Relaxed structures: amorphous Fe57Co20B12Ta11

A learned potential made each cell by melting and quenching, and DFT then relaxed it at 0 K.

A cell of the glass, with its volume free (B12Co19Fe56Ta11), relaxed in r2SCAN:
98
Lattice="10.4209 0 0 0 10.4209 0 0 0 10.4209" pbc="T T T"
Co 0.051 10.306 0.033
Co 8.424 1.415 0.245
B 7.304 5.223 0.178
Co 4.319 2.75 0.408
Co 2.388 5.887 0.479
Fe 6.511 7.232 0.489
Fe 1.886 1.461 0.649
Fe 9.216 8.32 0.671
Co 7.15 9.593 0.657
Fe 10.352 6.023 0.952
Fe 8.965 3.884 1.056
B 3.33 8.88 1.317
Fe 5.919 1.23 1.401
Ta 1.595 3.75 1.443
Fe 1.398 7.997 1.386
Fe 3.739 0.359 1.791
Fe 4.011 7.105 1.804
B 1.85 10.035 1.766
B 7.648 2.374 1.864
Fe 8.177 6.001 1.897
Fe 6.074 3.792 1.983
Fe 10.018 1.925 2.086
Fe 8.013 0.305 2.426
Fe 3.826 4.768 2.381
Fe 10.348 9.744 2.463
Co 7.921 8.229 2.646
Ta 5.52 9.056 2.572
Fe 3.811 2.488 2.675
Co 1.69 6.064 2.775
Co 10.174 4.65 3.011
Fe 10.154 7.324 3.229
Ta 5.923 6.058 3.275
Fe 2.571 8.73 3.374
Ta 1.772 1.083 3.708
Fe 6.209 1.869 3.687
B 3.378 6.361 3.692
Ta 8.038 3.627 3.777
B 5.287 3.779 3.893
B 8.927 9.144 4.143
Fe 4.382 0.185 4.165
Fe 9.432 0.811 4.244
Fe 2.159 4.006 4.273
Co 8.354 6.092 4.321
Co 4.45 7.766 4.532
Fe 7.041 10.312 4.581
Fe 0.002 2.919 4.822
Fe 7.15 7.958 4.817
Fe 0.534 9.262 4.758
Fe 4.015 2.384 4.968
Fe 1.766 7.029 5.081
Fe 4.159 5.03 5.154
Fe 0.09 5.295 5.2
B 5.595 1.116 5.563
Fe 9.616 7.531 5.784
Fe 2.737 9.843 5.805
Fe 8.344 2.039 5.979
Fe 5.988 3.36 6.06
Co 5.965 6.271 6.127
Fe 0.263 0.694 6.278
Co 2.072 2.234 6.307
Ta 5.469 9.117 6.344
Fe 8.536 9.691 6.294
Ta 8.258 4.863 6.533
Fe 3.531 7.164 6.612
Fe 2.109 4.898 6.684
B 3.785 3.333 6.788
Co 1.08 8.588 6.983
Fe 6.7 0.785 7.23
Fe 4.152 1.128 7.188
Fe 7.674 7.394 7.258
Ta 0.027 3.118 7.487
Fe 10.402 6.135 7.544
Fe 4.524 5.039 7.606
Fe 7.762 2.738 8.201
Fe 3.335 9.007 8.22
Fe 1.531 0.634 8.35
Co 9.132 0.81 8.271
Fe 9.534 8.842 8.263
Fe 5.281 2.943 8.504
Fe 6.682 5.189 8.525
Fe 5.273 7.371 8.511
B 5.184 9.989 8.46
Co 2.878 6.257 8.633
Co 7.059 9.104 8.73
Ta 2.677 3.215 8.876
Co 8.939 4.474 9.214
Fe 0.77 4.856 9.429
Fe 8.606 6.697 9.432
Ta 0.969 7.643 9.412
Fe 6.348 0.933 9.531
Fe 3.887 0.846 9.6
B 8.578 9.985 9.781
Co 0.049 2.416 9.911
B 3.346 7.691 10.195
Fe 2.308 9.664 10.199
Fe 6.862 3.24 10.323
Ta 4.806 5.235 10.353
Co 4.875 9.111 10.351

A cell of the glass, with its volume free (B12Co21Fe58Ta11), relaxed in r2SCAN:
102
Lattice="10.5696 0 0 0 10.5696 0 0 0 10.5696" pbc="T T T"
B 8.593 6.268 0.022
Ta 10.475 0.608 0.181
Fe 4.925 4.063 0.205
B 5.678 7.698 0.213
Co 4.486 9.323 0.192
Fe 7.709 1.017 0.266
Fe 1.868 8.991 0.415
Fe 9.234 3.049 0.565
B 8.519 9.64 0.793
Co 1.248 2.943 0.914
Co 7.535 7.638 0.941
Fe 1.33 6.761 1.026
B 6.065 2.382 1.331
Co 7.83 4.933 1.319
Co 5.465 6.13 1.428
B 1.298 4.82 1.544
Fe 3.342 5.009 1.745
Ta 3.758 2.296 1.753
Fe 9.509 6.605 2.03
Ta 6.301 0.142 2.071
Fe 3.284 7.681 2.092
Fe 3.435 10.146 2.146
B 10.296 2.251 2.17
Co 9.15 0.471 2.307
Fe 5.542 8.333 2.314
Fe 1.306 0.919 2.532
Fe 7.906 2.551 2.48
Co 10.158 4.377 2.525
Ta 0.549 8.816 2.609
Fe 5.949 4.227 2.655
Fe 8.382 8.756 2.891
Fe 1.589 3.303 3.215
Co 7.1 6.57 3.285
Ta 1.816 6.048 3.623
Fe 5.672 2.109 3.697
Co 4.693 6.322 3.724
Co 3.967 4.097 3.865
Fe 8.304 4.655 3.953
Fe 3.293 1.829 4.149
Co 4.744 10.38 4.101
Fe 7.718 0.433 4.234
Fe 9.818 2.401 4.207
Fe 10.261 0.071 4.385
Fe 2.204 10.304 4.366
Fe 3.499 8.191 4.536
Ta 9.718 6.75 4.591
Ta 6.411 8.769 4.758
Fe 7.569 2.648 5.098
B 2.502 3.591 5.116
Fe 0.482 4.369 5.238
Fe 1.029 8.413 5.19
Co 6.184 4.655 5.252
Co 8.936 8.989 5.303
Fe 1.472 1.757 5.592
B 4.024 0.772 5.766
Fe 3.361 5.439 5.845
Fe 5.292 6.821 5.95
Co 6.136 0.901 6.03
Co 4.526 2.88 6.008
Fe 7.686 7.069 6.315
Fe 1.157 6.422 6.425
Fe 8.841 5.011 6.479
Fe 2.551 9.969 6.622
Fe 0.218 10.294 6.645
Fe 8.487 0.603 6.672
Fe 4.852 9.528 6.681
Ta 9.982 2.722 6.921
Fe 3.244 7.498 7.24
Fe 9.864 7.979 7.256
B 1.339 8.414 7.294
Co 7.242 9.216 7.329
Fe 7.29 3.06 7.36
Ta 2.333 3.554 7.435
Co 6.586 5.27 7.546
Fe 4.053 1.07 7.848
Fe 0.231 5.064 8.115
Co 4.347 5.333 8.139
B 2.368 5.811 8.115
Fe 1.69 1.178 8.192
B 10.25 0.793 8.339
Fe 6.648 0.867 8.437
Fe 5.134 3.159 8.4
Ta 5.609 7.711 8.437
Fe 8.324 6.992 8.71
Fe 3.128 9.316 8.821
B 5.131 10.028 8.832
Fe 0.748 9.592 8.9
Fe 8.723 1.917 8.979
Fe 8.626 4.448 9.024
Co 8.911 9.884 9.008
Fe 1.109 7.182 9.082
Fe 0.388 2.892 9.319
Co 3.174 2.741 9.716
Fe 2.068 4.744 9.949
Fe 6.502 5.737 9.916
Fe 6.81 9.442 10.044
Co 6.939 3.122 10.053
Ta 3.567 6.796 10.168
Fe 5.115 1.125 10.299
Fe 2.519 0.671 10.492
Fe 10.333 5.256 10.546
Fe 9.853 8.182 10.511

A cell of the glass, with its volume free (B12Co19Fe56Ta11), relaxed in r2SCAN:
98
Lattice="10.4333 0 0 0 10.4333 0 0 0 10.4333" pbc="T T T"
Fe 0.703 4.683 0.414
Co 9.367 7.024 0.516
Ta 6.889 6.879 0.554
Fe 1.233 7.498 0.559
Fe 6.215 1.877 0.708
Co 6.616 4.302 0.747
Fe 3.756 7.85 0.678
Fe 2.074 2.142 0.75
Ta 3.93 0.09 0.97
Co 4.512 5.623 1.049
Fe 6.677 9.703 1.002
B 2.806 4.178 1.069
Fe 1.319 9.782 1.307
Fe 9.099 9.307 1.37
Fe 10.143 1.041 1.459
B 7.988 0.739 1.673
Fe 8.552 2.77 1.714
Fe 4.117 2.494 1.954
B 0.19 5.875 1.95
Fe 8.656 5.249 2.145
Fe 2.257 6.025 2.056
Co 0.225 7.737 2.704
Fe 6.062 0.879 2.782
Co 1.882 1.062 2.759
Fe 6.051 6.025 2.786
B 4.035 6.821 2.832
Co 8.144 7.631 2.776
Fe 2.637 8.555 2.822
Ta 5.502 8.692 2.849
Ta 1.21 3.7 2.908
Fe 6.666 3.707 3.037
Fe 3.937 4.551 3.127
Fe 0.108 9.877 3.441
Co 7.996 10.052 3.433
Co 3.85 0.383 3.76
Co 9.993 1.723 3.779
B 3.027 2.455 3.792
Fe 10.413 5.891 4.115
Co 9.099 3.826 4.168
Fe 5.09 2.406 4.258
Fe 7.632 1.928 4.536
Ta 7.7 5.81 4.637
Ta 2.582 6.176 4.68
Co 5.048 6.783 4.807
Fe 9.393 7.977 4.898
Fe 4.026 8.802 4.862
Fe 6.978 8.288 4.958
Fe 1.381 8.636 5.117
Fe 1.381 0.8 5.176
Fe 5.341 4.544 5.157
Fe 6.079 0.052 5.266
B 3.429 1.705 5.335
Co 3.127 3.739 5.339
Fe 9.235 10.378 5.522
Co 0.839 4.219 5.635
Fe 9.721 2.536 6.113
Fe 7.17 3.69 6.442
Co 0.773 6.556 6.449
B 4.274 5.928 6.503
B 8.095 7.358 6.521
Fe 3.651 0.061 6.559
Fe 5.116 2.145 6.554
Fe 9.115 5.359 6.811
Fe 6.413 6.076 6.827
Fe 3.176 7.794 6.752
Fe 7.671 1.286 6.906
Fe 5.575 8.374 6.927
Ta 2.051 2.304 7.178
Co 9.964 8.29 7.174
Fe 1.511 9.66 7.247
Co 2.516 5.345 7.411
Fe 7.891 9.334 7.487
Fe 10.077 0.773 7.688
Fe 4.62 4.153 7.711
Fe 5.803 0.186 7.786
Fe 0.417 4.267 8.038
Co 8.598 3.093 8.188
Fe 7.946 7.055 8.575
Fe 6.273 2.447 8.732
Fe 2.079 7.696 8.715
Fe 6.823 4.812 8.83
Ta 4.758 6.615 8.807
Fe 3.925 9.356 8.779
Fe 0.078 6.458 8.871
Fe 4.05 1.595 9.001
Co 1.927 0.564 9.271
Fe 2.366 3.423 9.313
Co 6.162 8.808 9.362
Ta 10.332 9.258 9.477
Ta 8.038 0.633 9.676
B 5.626 0.336 9.81
Ta 10.375 2.334 9.764
Fe 8.911 4.861 9.919
Fe 2.605 5.682 9.887
B 8.119 8.687 10.007
B 7.86 3.018 10.114
B 2.332 9.164 10.127
Fe 4.523 3.737 10.179

A cell of the glass, with its volume free (B12Co21Fe58Ta11), relaxed in r2SCAN:
102
Lattice="10.5636 0 0 0 10.5636 0 0 0 10.5636" pbc="T T T"
Fe 9.818 5.199 0.019
Co 4.571 1.644 0.057
Co 1.931 0.866 0.35
B 2.771 2.701 0.397
Fe 9.331 2.793 0.546
Fe 1.621 9.042 0.542
Co 3.92 6.226 0.642
Fe 1.447 6.423 0.796
Fe 8.043 8.962 0.867
Fe 10.053 0.444 1.005
B 8.216 4.986 1.129
Fe 7.603 0.876 1.225
B 10.28 8.874 1.319
B 0.386 4.367 1.388
B 3.538 0.098 1.547
Fe 7.114 3.288 1.547
Fe 2.437 4.393 1.501
Fe 5.562 9.728 1.55
Fe 9.362 6.871 1.817
Co 5.697 7.092 1.85
Fe 3.431 8.421 1.856
Ta 4.823 4.266 2.083
Fe 5.475 1.471 2.288
Fe 3.189 2.014 2.266
Fe 0.904 2.581 2.254
Fe 7.228 5.725 2.621
Co 9.354 4.223 2.71
Ta 1.387 10.389 2.807
Fe 0.908 7.764 2.897
B 7.646 7.797 3
Fe 0.939 5.347 3.134
Co 3.136 6.455 3.111
Fe 9.381 9.195 3.122
Ta 9.352 1.575 3.164
Fe 7.192 10.154 3.287
B 2.511 3.561 3.405
Fe 3.939 0.047 3.621
Fe 7.131 2.216 3.821
Ta 5.341 8.407 3.863
Fe 5.088 5.683 4.14
Ta 9.288 6.403 4.336
Co 2.792 8.471 4.378
Ta 4.703 2.968 4.513
Fe 7.08 4.421 4.516
Fe 0.635 3.533 4.611
B 7.908 8.535 4.576
Fe 2.384 1.812 4.671
Fe 5.873 0.648 4.982
Fe 2.928 4.862 4.954
B 2.224 10.261 5.014
Fe 0.206 0.862 5.087
Co 6.87 6.738 5.198
Co 9.028 3.198 5.343
Co 1.405 6.599 5.279
Ta 0.29 8.881 5.297
Fe 8.446 0.026 5.398
Fe 6.494 8.99 6.116
Fe 4.175 9.949 6.07
Ta 4.285 7.182 6.221
B 10.14 6.779 6.424
Fe 6.863 2.898 6.471
Co 8.268 5.242 6.461
Fe 8.62 8.103 6.548
Fe 5.133 4.689 6.609
Fe 4.482 1.807 6.666
Fe 0.235 4.863 6.666
Fe 2.089 0.686 6.828
Fe 0.5 2.422 6.846
Fe 2.731 3.445 6.797
Co 2.336 8.672 6.878
Co 8.825 1.714 7.196
Fe 2.506 5.825 7.333
Ta 6.651 0.465 7.537
Fe 9.834 10.19 7.464
Co 6.805 6.998 7.661
Fe 0.358 7.922 7.938
Fe 5.131 8.835 8.145
B 1.198 3.683 8.315
Fe 9.103 6.272 8.325
Co 7.036 4.633 8.35
Co 4.173 0.395 8.451
Co 5.079 3.109 8.504
Fe 9.459 3.674 8.544
Fe 4.983 6.106 8.657
Fe 2.62 2.074 8.819
Fe 1.922 10.023 8.802
Fe 8.013 8.726 8.877
Fe 0.838 5.641 8.985
Fe 0.203 1.478 9.061
Ta 2.881 7.541 9.331
Co 8.547 0.64 9.524
Ta 3.201 4.49 9.534
Fe 7.053 2.446 9.627
Co 10.389 9.691 9.71
Fe 6.254 10.412 9.956
B 8.036 4.278 10.104
Fe 10.044 7.532 10.204
Co 0.945 3.342 10.306
Fe 7.624 6.558 10.293
Fe 5.589 7.909 10.281
Co 3.881 9.734 10.342
Fe 5.96 4.839 10.487
